Relaxed structures: P63/mmc Zn(0001) on Pm-3m SrMg(100)

15 cells of Zn(0001) on 5 of SrMg(100), with [25-70] along [012]; the film is strained by +0.6% and −3.2% in the plane and +3.1% along its normal. The learned potential PET-MAD placed the film on the substrate, for up to three pairs of terminations. DFT then relaxed up to 6 Å on each side of the interface, with the rest of the substrate held and the rest of the film rigid, and the same atoms of each slab alone.

The interface (Mg15Sr15Zn75), relaxed in r2SCAN+rVV10:
105
Lattice="4.1791 8.3582 0 -8.3582 4.1791 0 0 0 35.84" pbc="T T F"
Sr -0.002 0.006 6.894
Sr -4.181 4.185 6.894
Sr -0.002 4.185 6.894
Sr -4.182 8.364 6.894
Sr -0.002 8.364 6.894
Mg -2.09 2.093 8.963
Mg -6.269 6.272 8.963
Mg -2.09 6.272 8.963
Mg 2.089 6.272 8.963
Mg -2.09 10.451 8.963
Sr -4.182 4.179 11.023
Sr -0.003 4.179 11.023
Sr -4.182 8.358 11.023
Sr -0.003 8.358 11.023
Sr 4.176 8.358 11.023
Mg -2.057 2.099 13.161
Mg 2.047 6.174 13.225
Mg -1.839 6.298 13.156
Mg -6.419 6.364 13.191
Mg -2.008 10.438 13.178
Sr -4.115 4.348 14.822
Sr -4.011 8.331 15.068
Sr -0.095 0.05 15.264
Sr 0.125 8.211 15.424
Sr 0.036 4.129 15.528
Mg -6.075 6.006 17.012
Mg -1.728 10.836 17.03
Mg -2.616 2.445 17.129
Mg -2.26 6.26 17.149
Mg 2.596 5.936 17.174
Zn -0.264 1.818 18.435
Zn -3.996 4.58 18.432
Zn 0.275 6.342 18.586
Zn 2.06 8.328 18.561
Zn -3.802 11.801 18.723
Zn 1.309 3.86 18.782
Zn -4.51 7.269 18.881
Zn -0.456 8.848 18.892
Zn -3.02 9.307 19.029
Zn -1.336 4.294 19.112
Zn -5.491 2.891 19.725
Zn -6.327 5.41 19.674
Zn -2.057 6.863 19.729
Zn -2.844 2.275 19.769
Zn 2.792 5.812 19.791
Zn -0.568 0.465 20.976
Zn 0.365 4.902 21.164
Zn -3.824 10.467 21.605
Zn -4.688 5.989 21.672
Zn -0.461 7.351 21.696
Zn -1.324 2.943 21.778
Zn -3.9 3.491 21.838
Zn -3.075 7.937 21.817
Zn -1.336 9.787 21.831
Zn 1.084 2.375 21.855
Zn -6.463 4.06 21.925
Zn -2.16 5.382 21.858
Zn -5.582 8.457 21.896
Zn 1.209 9.28 21.923
Zn 2.022 6.865 21.974
Zn -0.314 1.864 24.158
Zn -2.822 2.421 24.158
Zn -5.329 2.978 24.158
Zn 1.357 3.814 24.158
Zn -1.15 4.371 24.158
Zn -3.658 4.928 24.158
Zn -6.165 5.486 24.158
Zn 0.522 6.321 24.158
Zn -1.986 6.878 24.158
Zn -4.493 7.436 24.158
Zn 2.193 8.271 24.158
Zn -0.314 8.829 24.158
Zn -2.822 9.386 24.158
Zn -5.329 9.943 24.158
Zn -3.658 11.893 24.158
Zn -0.592 0.382 26.516
Zn 1.079 2.332 26.516
Zn -1.428 2.889 26.516
Zn -3.936 3.446 26.516
Zn -6.443 4.003 26.516
Zn 0.243 4.839 26.516
Zn -2.264 5.396 26.516
Zn -4.771 5.954 26.516
Zn 1.915 6.789 26.516
Zn -0.592 7.347 26.516
Zn -3.1 7.904 26.516
Zn -5.607 8.461 26.516
Zn 1.079 9.297 26.516
Zn -1.428 9.854 26.516
Zn -3.936 10.411 26.516
Zn -0.341 1.857 28.952
Zn -2.848 2.415 28.952
Zn -5.356 2.972 28.952
Zn 1.331 3.808 28.952
Zn -1.177 4.365 28.952
Zn -3.684 4.922 28.952
Zn -6.191 5.479 28.952
Zn 0.495 6.315 28.952
Zn -2.012 6.872 28.952
Zn -4.52 7.429 28.952
Zn 2.167 8.265 28.952
Zn -0.341 8.823 28.952
Zn -2.848 9.38 28.952
Zn -5.356 9.937 28.952
Zn -3.684 11.887 28.952

The strained slab of P63/mmc Zn(0001) alone (Zn75), relaxed in r2SCAN+rVV10:
75
Lattice="4.1791 8.3582 0 -8.3582 4.1791 0 0 0 23.04" pbc="T T F"
Zn 0.177 1.97 6.913
Zn -2.331 2.527 6.913
Zn -4.838 3.085 6.913
Zn 1.848 3.92 6.912
Zn -0.659 4.478 6.913
Zn -3.166 5.035 6.913
Zn -5.674 5.592 6.913
Zn 1.013 6.428 6.913
Zn -1.495 6.985 6.913
Zn -4.002 7.542 6.913
Zn 2.684 8.378 6.913
Zn 0.177 8.935 6.913
Zn -2.331 9.492 6.913
Zn -4.838 10.05 6.913
Zn -3.167 12 6.913
Zn -0.076 0.492 9.269
Zn -0.912 3 9.268
Zn -3.419 3.557 9.269
Zn -5.927 4.114 9.269
Zn 0.76 4.95 9.269
Zn -1.748 5.508 9.269
Zn -4.255 6.065 9.268
Zn -6.762 6.622 9.268
Zn 2.432 6.901 9.268
Zn -0.076 7.458 9.268
Zn -2.583 8.015 9.269
Zn -5.091 8.572 9.269
Zn 1.596 9.408 9.268
Zn -0.912 9.965 9.268
Zn -3.419 10.522 9.268
Zn 0.189 1.973 11.521
Zn -2.319 2.53 11.521
Zn -4.826 3.087 11.521
Zn 1.86 3.923 11.521
Zn -0.647 4.48 11.521
Zn -3.155 5.038 11.521
Zn -5.662 5.595 11.521
Zn 1.025 6.431 11.521
Zn -1.483 6.988 11.521
Zn -3.99 7.545 11.521
Zn 2.696 8.381 11.521
Zn 0.189 8.938 11.521
Zn -2.319 9.495 11.521
Zn -4.826 10.053 11.521
Zn -3.155 12.003 11.521
Zn -0.089 0.491 13.879
Zn -0.925 2.998 13.879
Zn -3.433 3.555 13.879
Zn -5.94 4.113 13.879
Zn 0.747 4.949 13.879
Zn -1.761 5.506 13.879
Zn -4.268 6.063 13.879
Zn -6.776 6.62 13.879
Zn 2.418 6.899 13.879
Zn -0.089 7.456 13.879
Zn -2.597 8.013 13.879
Zn -5.104 8.57 13.879
Zn 1.582 9.406 13.879
Zn -0.925 9.963 13.879
Zn -3.433 10.521 13.879
Zn 0.162 1.967 16.314
Zn -2.345 2.524 16.314
Zn -4.853 3.081 16.314
Zn 1.834 3.917 16.314
Zn -0.674 4.474 16.314
Zn -3.181 5.032 16.314
Zn -5.688 5.589 16.314
Zn 0.998 6.425 16.314
Zn -1.509 6.982 16.314
Zn -4.017 7.539 16.314
Zn 2.67 8.375 16.314
Zn 0.162 8.932 16.314
Zn -2.345 9.489 16.314
Zn -4.853 10.046 16.314
Zn -3.181 11.997 16.314

The interface (Mg15Sr15Zn75), relaxed in r2SCAN+rVV10:
105
Lattice="4.1791 8.3582 0 -8.3582 4.1791 0 0 0 35.84" pbc="T T F"
Mg -2.09 2.089 6.596
Mg -6.269 6.268 6.596
Mg -2.09 6.268 6.596
Mg 2.089 6.268 6.596
Mg -2.09 10.447 6.596
Sr 0 0 8.639
Sr -4.179 4.179 8.639
Sr 0 4.179 8.639
Sr -4.179 8.358 8.639
Sr 0 8.358 8.639
Mg -2.086 2.092 10.729
Mg -6.265 6.272 10.729
Mg -2.086 6.271 10.729
Mg 2.093 6.271 10.729
Mg -2.086 10.451 10.729
Sr -8.336 4.201 12.843
Sr -4.16 4.183 12.817
Sr -0.006 4.158 12.829
Sr 0.003 8.325 12.787
Sr -4.148 8.39 12.792
Mg 2.118 6.258 14.819
Mg -2.201 2.017 14.949
Mg -6.137 6.331 14.874
Mg -2.128 6.289 14.915
Mg -1.996 10.435 14.85
Sr -0.078 4.064 16.912
Sr -8.252 4.278 16.978
Sr 0.05 8.241 17.026
Sr -4.107 4.213 17.091
Sr -4.142 8.437 17.073
Zn -2.195 1.787 18.791
Zn -1.524 6.123 18.986
Zn -6.396 7.097 19.231
Zn 1.037 5.559 19.601
Zn 2.741 7.497 19.691
Zn -0.488 10.521 19.74
Zn -3.065 11.014 19.708
Zn -2.221 8.551 19.824
Zn 0.182 1.109 19.944
Zn -5.641 4.654 19.895
Zn -3.929 6.599 19.864
Zn -0.555 3.578 19.954
Zn -3.012 4.134 19.981
Zn 0.289 8.042 20.042
Zn -4.829 9.116 20
Zn -3.304 2.616 22.144
Zn -5.825 3.185 22.128
Zn 0.881 4.056 22.12
Zn -6.659 5.739 22.119
Zn 2.513 6.007 22.135
Zn -2.458 7.078 22.105
Zn -4.156 12.115 22.132
Zn -0.813 2.095 22.195
Zn -1.635 4.599 22.184
Zn -4.156 5.153 22.182
Zn 0.02 6.522 22.183
Zn -4.993 7.65 22.185
Zn 1.72 8.51 22.181
Zn -0.808 9.053 22.177
Zn -3.311 9.61 22.164
Zn 0.282 1.057 24.444
Zn -2.225 1.614 24.444
Zn -0.554 3.564 24.444
Zn -3.061 4.121 24.444
Zn -5.569 4.678 24.444
Zn 1.118 5.514 24.444
Zn -1.39 6.072 24.444
Zn -3.897 6.629 24.444
Zn -6.404 7.186 24.444
Zn 2.79 7.465 24.444
Zn 0.282 8.022 24.444
Zn -2.225 8.579 24.444
Zn -4.733 9.136 24.444
Zn -0.554 10.529 24.444
Zn -3.061 11.086 24.444
Zn -0.832 2.082 26.803
Zn -3.339 2.639 26.803
Zn -5.847 3.196 26.803
Zn 0.84 4.032 26.803
Zn -1.668 4.589 26.803
Zn -4.175 5.147 26.803
Zn -6.683 5.704 26.803
Zn 2.511 5.982 26.803
Zn 0.004 6.54 26.803
Zn -2.503 7.097 26.803
Zn -5.011 7.654 26.803
Zn 1.676 8.49 26.803
Zn -0.832 9.047 26.803
Zn -3.339 9.604 26.803
Zn -4.175 12.112 26.803
Zn 0.256 1.05 29.238
Zn -2.252 1.608 29.238
Zn -0.58 3.558 29.238
Zn -3.088 4.115 29.238
Zn -5.595 4.672 29.238
Zn 1.091 5.508 29.238
Zn -1.416 6.065 29.238
Zn -3.923 6.623 29.238
Zn -6.431 7.18 29.238
Zn 2.763 7.458 29.238
Zn 0.256 8.016 29.238
Zn -2.252 8.573 29.238
Zn -4.759 9.13 29.238
Zn -0.58 10.523 29.238
Zn -3.088 11.08 29.238
